Relaxed structures: Sr2BeP2

Films of Sr2BeP2 with (100) faces were cut to different thicknesses. Each has the bulk's composition, and bare surfaces. Indices refer to the conventional cell of the ordered crystal (Cmc21). The in-plane lattice was held at the bulk's, and all atoms relaxed.

The (100) surface of Sr2BeP2 (Cmc21), 3.9 Å film, relaxed in r2SCAN:
20
Lattice="7.3066 0 0 0 17.0175 0 0 0 14.9704" pbc="T T F"
P 1.777 2.138 5.207
P 5.431 14.879 5.207
Be 3.499 2.67 5.967
Be 7.152 14.348 5.967
Sr 7.04 0.274 6.137
Sr 0.009 4.256 6.118
Sr 3.663 12.762 6.118
Sr 3.387 16.744 6.137
P 5.139 2.38 7.062
P 1.486 14.638 7.062
P 1.486 6.129 7.908
P 5.139 10.888 7.908
Sr 3.387 8.235 8.833
Sr 7.04 8.783 8.833
Sr 3.663 4.253 8.852
Sr 0.009 12.764 8.852
Be 7.152 5.839 9.004
Be 3.499 11.178 9.004
P 5.431 6.371 9.764
P 1.777 10.647 9.764

The (100) surface of Sr2BeP2 (Cmc21), 3.9 Å film, relaxed in PBEsol:
20
Lattice="7.2386 0 0 0 16.7207 0 0 0 14.9704" pbc="T T F"
P 1.75 2.114 5.217
P 5.37 14.606 5.217
Be 3.468 2.665 5.979
Be 7.087 14.055 5.979
Sr 7.233 4.206 6.121
Sr 3.613 12.515 6.121
Sr 6.984 0.254 6.155
Sr 3.365 16.467 6.155
P 5.106 2.339 7.074
P 1.487 14.382 7.074
P 1.487 6.022 7.896
P 5.106 10.699 7.896
Sr 3.613 4.155 8.849
Sr 3.365 8.107 8.815
Sr 6.984 8.614 8.815
Sr 7.233 12.566 8.849
Be 7.087 5.695 8.991
Be 3.468 11.026 8.991
P 5.37 6.246 9.753
P 1.75 10.475 9.753

The (100) surface of Sr2BeP2 (Cmc21), 5.9 Å film, relaxed in r2SCAN:
30
Lattice="7.3066 0 0 0 17.0175 0 0 0 16.9407" pbc="T T F"
P 3.192 2.563 6.276
Sr 5.636 4.501 6.251
Sr 1.982 12.517 6.251
P 6.845 14.455 6.276
P 0.581 6.289 6.535
P 4.234 10.728 6.535
Sr 2.765 8.165 6.623
Sr 6.419 8.852 6.623
Be 4.697 2.066 7.357
Be 1.043 14.951 7.357
Sr 1.874 0.919 8.47
P 6.398 2.182 8.47
Sr 2.259 4.553 8.47
Be 6.994 6.417 8.47
P 4.785 6.702 8.47
P 1.131 10.315 8.47
Be 3.341 10.601 8.47
Sr 5.912 12.465 8.47
P 2.745 14.835 8.47
Sr 5.527 16.098 8.47
Be 4.697 2.066 9.584
Be 1.043 14.951 9.584
Sr 2.765 8.165 10.318
Sr 6.419 8.852 10.318
P 0.581 6.289 10.406
P 4.234 10.728 10.406
P 3.192 2.563 10.665
Sr 5.636 4.501 10.69
Sr 1.982 12.517 10.69
P 6.845 14.455 10.665

The (100) surface of Sr2BeP2 (Cmc21), 5.9 Å film, relaxed in PBEsol:
30
Lattice="7.2386 0 0 0 16.7207 0 0 0 16.9407" pbc="T T F"
P 3.128 2.516 6.282
Sr 5.578 4.422 6.279
Sr 1.959 12.299 6.279
P 6.747 14.205 6.282
P 0.594 6.162 6.535
P 4.213 10.559 6.535
Sr 2.757 8.024 6.638
Sr 6.376 8.697 6.638
Be 4.632 2.026 7.374
Be 1.013 14.694 7.374
Sr 1.847 0.887 8.47
P 6.348 2.182 8.47
Sr 2.24 4.464 8.47
Be 6.955 6.293 8.47
P 4.759 6.589 8.47
P 1.14 10.131 8.47
Be 3.336 10.428 8.47
Sr 5.86 12.257 8.47
P 2.729 14.539 8.47
Sr 5.466 15.834 8.47
Be 4.632 2.026 9.566
Be 1.013 14.694 9.566
Sr 2.757 8.024 10.303
Sr 6.376 8.697 10.303
P 0.594 6.162 10.405
P 4.213 10.559 10.405
P 3.128 2.516 10.659
Sr 5.578 4.422 10.662
Sr 1.959 12.299 10.662
P 6.747 14.205 10.659

The (100) surface of Sr2BeP2 (Cmc21), 7.9 Å film, relaxed in r2SCAN:
40
Lattice="7.3066 0 0 0 17.0175 0 0 0 18.9109" pbc="T T F"
P 2.27 1.7 6.205
P 5.923 15.317 6.205
Sr 6.165 4.741 6.476
Sr 2.512 12.276 6.476
P 1.338 6.213 6.697
P 4.992 10.805 6.697
Be 4.03 2.144 6.807
Be 0.376 14.873 6.807
Sr 3.528 8.092 6.958
Sr 7.181 8.925 6.958
Sr 0.133 0.546 7.938
Sr 3.787 16.471 7.938
Sr 2.38 3.928 8.315
Sr 6.034 13.089 8.315
P 5.241 2.588 8.392
P 1.587 14.43 8.392
Be 0.492 6.452 8.63
P 5.699 6.905 8.595
P 2.046 10.112 8.595
Be 4.145 10.566 8.63
P 2.046 1.604 10.316
Be 4.145 2.057 10.281
Be 0.492 14.96 10.281
P 5.699 15.414 10.316
P 1.587 5.921 10.519
P 5.241 11.097 10.519
Sr 6.034 4.58 10.596
Sr 2.38 12.437 10.596
Sr 3.787 7.962 10.973
Sr 0.133 9.055 10.973
Sr 7.181 0.417 11.953
Sr 3.528 16.601 11.953
Be 0.376 6.364 12.104
Be 4.03 10.653 12.104
P 4.992 2.296 12.214
P 1.338 14.721 12.214
Sr 2.512 3.767 12.435
Sr 6.165 13.25 12.435
P 5.923 6.809 12.706
P 2.27 10.209 12.706

The (100) surface of Sr2BeP2 (Cmc21), 7.9 Å film, relaxed in PBEsol:
40
Lattice="7.2386 0 0 0 16.7207 0 0 0 18.9109" pbc="T T F"
P 2.205 1.615 6.284
P 5.824 15.105 6.284
Sr 6.107 4.672 6.517
Sr 2.487 12.049 6.517
P 1.352 6.088 6.702
P 4.972 10.633 6.702
Be 3.997 2.084 6.8
Be 0.378 14.636 6.8
Sr 3.53 7.947 6.918
Sr 7.149 8.773 6.918
Sr 0.075 0.517 8.031
Sr 3.694 16.203 8.031
Sr 2.34 3.826 8.335
Sr 5.959 12.894 8.335
P 5.182 2.574 8.402
P 1.563 14.147 8.402
Be 0.525 6.361 8.636
P 5.672 6.84 8.592
P 2.053 9.881 8.592
Be 4.144 10.36 8.636
P 2.053 1.52 10.319
Be 4.144 1.999 10.275
Be 0.525 14.721 10.275
P 5.672 15.2 10.319
P 1.563 5.786 10.509
P 5.182 10.934 10.509
Sr 5.959 4.534 10.576
Sr 2.34 12.187 10.576
Sr 3.694 7.843 10.88
Sr 0.075 8.878 10.88
Sr 7.149 0.413 11.992
Sr 3.53 16.308 11.992
Be 0.378 6.276 12.111
Be 3.997 10.445 12.111
P 4.972 2.273 12.209
P 1.352 14.448 12.209
Sr 2.487 3.689 12.394
Sr 6.107 13.032 12.394
P 5.824 6.745 12.627
P 2.205 9.976 12.627
